Relaxed point defects in ZrW2O8 (P213)

Each is one defect in a periodic cell, named by the atoms that it adds and removes. Nearby atoms may have rearranged, and its site needn't be the most stable one. Unless it was free, the lattice is the bulk crystal's, which may come from another functional.

One O vacancy (O63W16Zr8), relaxed in HSE06:
87
Lattice="-9.1988 -9.1988 0 0 9.1988 9.1988 -9.1988 0 -9.1988" pbc="T T T"
O -10.943 -1.645 -8.822
O -13.463 -2.838 -7.494
O -15.483 -4.949 -7.448
Zr -16.101 -6.902 -6.902
Zr -11.505 -2.286 -6.896
O -7.454 0.377 -6.441
O -14.148 -7.448 -6.284
O -9.629 -1.803 -6.265
O -12.152 -0.357 -6.333
W -8.323 -0.853 -5.44
O -12 -2.883 -4.951
O -16.647 -6.284 -4.949
O -14.016 -4.817 -4.817
O -9.242 0.163 -4.435
O -12.037 -7.494 -4.264
O -12.027 1.734 -4.293
O -7.324 -1.745 -4.229
W -13.034 -3.836 -3.836
W -7.829 3.228 -3.237
O -9.556 -6.333 -2.953
O -14.149 -2.801 -2.883
O -9.538 2.848 -2.911
O -12.081 -4.951 -2.801
O -16.693 -4.264 -2.838
O -7.465 -4.293 -2.828
Zr -11.485 -6.896 -2.307
Zr -16.095 -2.307 -2.286
Zr -6.894 -2.322 -2.303
O -6.828 2.226 -2.25
Zr -11.501 2.305 -2.322
O -10.983 0.336 -1.881
O -8.863 -1.881 -1.784
O -15.464 -0.43 -1.803
O -6.334 -0.405 -1.818
O -10.844 -8.822 -1.744
O -4.194 1.819 -1.744
O -13.428 1.875 -1.745
O -18.021 -1.744 -1.645
W -10.361 -1.162 -1.162
W -5.449 0.849 -0.866
W -14.639 0.875 -0.853
O -11.002 -6.265 -0.43
O -15.532 -2.953 -0.357
O -11.017 2.865 -0.405
O -6.351 -2.911 -0.339
O -9.084 4.739 -0.127
O -9.036 -4.435 -0.043
O -4.46 -0.127 0.115
O -13.634 -0.043 0.163
O -11.08 -1.784 0.336
O -15.64 1.745 0.377
O -6.414 1.724 0.385
W -10.065 3.75 0.849
W -10.051 -5.44 0.875
W -5.971 -3.237 1.369
W -5.984 5.95 1.368
O -8.821 -6.441 1.745
O -13.492 -2.828 1.734
O -8.814 2.785 1.724
O -6.283 4.24 1.763
O -10.943 5.005 1.819
O -10.944 -4.229 1.875
O -2.261 2.324 2.172
O -11.449 2.371 2.226
Zr -11.521 -2.303 2.305
Zr -6.907 2.291 2.291
O -7.027 6.937 2.324
O -6.973 -2.25 2.371
O -12.11 -0.339 2.848
O -7.475 0.385 2.785
O -9.604 -1.818 2.865
O -4.959 1.763 2.916
W -12.436 1.369 3.228
W -3.249 1.368 3.215
W -8.35 -0.866 3.75
O -7.435 2.916 4.24
O -2.769 6.35 4.232
O -4.726 4.473 4.473
O -9.326 0.115 4.739
O -7.38 -1.744 5.005
W -3.744 5.455 5.455
W -7.831 3.215 5.95
O -2.849 4.232 6.43
O -4.967 6.43 6.35
O -6.874 2.172 6.937
O -2.327 6.872 6.872
W -1.334 7.865 7.865
